Relaxed surfaces of MoGaSi5W2 (C2)

Miller indices refer to the conventional cell with roughly a = 4.7 Å, b = 8.1 Å, c = 6.6 Å, beta = 89.5°. A slab's termination, or an adsorbate's site, needn't be the most stable one. Unless it was free, the lattice is the bulk crystal's, which may come from another functional.

A (001) slab (2 Ga, 2 Mo, 10 Si and 4 W atoms), relaxed in r2SCAN with the first 9 atoms held:
18
Lattice="4.6514 0 0 -2.3219 4.0304 0 0 0 25.6548" pbc="T T F"
Ga -0.03 2.678 5.953
Si 2.361 1.345 6.123
Mo 2.308 4.015 6.292
Si 1.148 0.715 8.276
Si 1.125 3.254 8.278
W 3.461 1.988 8.379
W -0.02 4.017 10.432
Si 0.019 1.318 10.472
Si 2.267 2.641 10.5
Mo 2.306 3.98 12.646
Si 2.272 1.294 12.663
Ga -0.005 2.635 12.658
Si 1.091 0.672 14.83
W 3.439 1.935 14.852
Si 1.169 3.22 14.853
W -0.039 3.965 16.832
Si -0.095 1.292 17.096
Si 2.35 2.601 17.111

A (001) slab with H added as an adsorbate (6 Ga, 1 H, 6 Mo, 30 Si and 12 W atoms), relaxed in r2SCAN with the first 27 atoms held:
55
Lattice="-6.9733 4.0304 0 -0.0076 -8.0608 0 0 0 25.6548" pbc="T T F"
Ga -0.037 -5.383 5.953
Ga -2.359 -1.352 5.953
Ga -4.681 2.678 5.953
Si -2.298 -6.716 6.123
Si -4.62 -2.686 6.123
Si -6.942 1.345 6.123
Mo -2.351 -4.046 6.292
Mo -4.673 -0.015 6.292
Mo -0.022 -0.015 6.292
Si -3.534 -4.807 8.278
Si -5.833 -3.315 8.276
Si -1.181 -3.315 8.276
Si -5.855 -0.777 8.278
Si -1.204 -0.777 8.278
Si -3.503 0.715 8.276
W -1.198 -6.073 8.379
W -3.52 -2.042 8.379
W -5.842 1.988 8.379
W -4.679 -4.044 10.432
W -0.028 -4.044 10.432
W -2.35 -0.014 10.432
Si -2.392 -5.42 10.5
Si -6.962 -2.712 10.472
Si -2.31 -2.712 10.472
Si -4.714 -1.39 10.5
Si -0.062 -1.39 10.5
Si -4.632 1.318 10.472
Mo -2.36 -4.078 12.639
Mo -4.675 -0.054 12.641
Mo -0.026 -0.051 12.643
Ga -0.011 -5.426 12.655
Si -4.714 -2.732 12.663
Si -0.067 -2.734 12.663
Ga -2.335 -1.396 12.657
Si -2.38 1.299 12.664
Ga -4.661 2.633 12.657
W -1.22 -6.112 14.842
Si -5.893 -3.354 14.829
Si -1.223 -3.385 14.846
W -3.546 -2.098 14.839
Si -3.562 0.669 14.829
W -5.875 1.918 14.839
Si -3.493 -4.84 14.852
Si -5.836 -0.791 14.877
Si -1.164 -0.818 14.852
W -4.701 -4.093 16.832
W -2.373 -0.075 16.833
W -0.05 -4.098 16.954
Si -0.128 -6.785 17.092
Si -2.311 -5.501 17.116
Si -2.432 -2.737 17.092
Si -4.625 -1.438 17.11
Si -4.754 1.322 17.096
Si -6.937 2.616 17.105
H -0.038 -4.113 18.687

A (001) slab with H added as an adsorbate (6 Ga, 1 H, 6 Mo, 30 Si and 12 W atoms), relaxed in r2SCAN with the first 27 atoms held:
55
Lattice="-6.9733 4.0304 0 -0.0076 -8.0608 0 0 0 25.6548" pbc="T T F"
Si -2.312 -5.463 6.042
Si -4.634 -1.433 6.042
Si -6.956 2.598 6.042
Si -0.106 -6.772 6.059
Si -2.428 -2.742 6.059
Si -4.75 1.289 6.059
W -4.701 -4.1 6.321
W -0.05 -4.1 6.321
W -2.372 -0.069 6.321
W -1.225 -6.129 8.301
Si -3.495 -4.845 8.301
Si -5.89 -3.36 8.326
Si -1.239 -3.36 8.326
W -3.546 -2.098 8.301
Si -5.817 -0.815 8.301
Si -1.166 -0.815 8.301
Si -3.561 0.67 8.326
W -5.868 1.932 8.301
Ga -0.02 -5.436 10.5
Mo -2.359 -4.085 10.5
Si -4.7 -2.731 10.5
Si -0.049 -2.731 10.5
Ga -2.342 -1.406 10.5
Mo -4.68 -0.055 10.5
Mo -0.029 -0.055 10.5
Si -2.371 1.299 10.5
Ga -4.664 2.624 10.5
Si -2.407 -5.41 12.665
W -4.679 -4.051 12.722
W -0.025 -4.046 12.727
Si -6.948 -2.726 12.682
Si -2.287 -2.729 12.678
Si -4.733 -1.381 12.655
Si -0.081 -1.381 12.657
W -2.343 -0.014 12.727
Si -4.61 1.305 12.673
W -1.193 -6.076 14.786
W -3.516 -2.051 14.753
W -5.829 1.989 14.757
Si -3.516 -4.792 14.887
Si -5.826 -3.317 14.871
Si -1.191 -3.322 14.892
Si -5.855 -0.781 14.866
Si -1.205 -0.784 14.88
Si -3.515 0.707 14.867
Mo -2.316 -4.067 16.917
Mo -4.684 -0.036 16.857
Mo -0.016 -0.014 16.858
Si -4.602 -2.717 17.009
Si -2.313 1.222 16.997
Si -6.896 1.365 17.026
Ga -0.021 -5.416 17.229
Ga -2.347 -1.401 17.226
Ga -4.66 2.661 17.202
H -1.516 -4.723 18.386
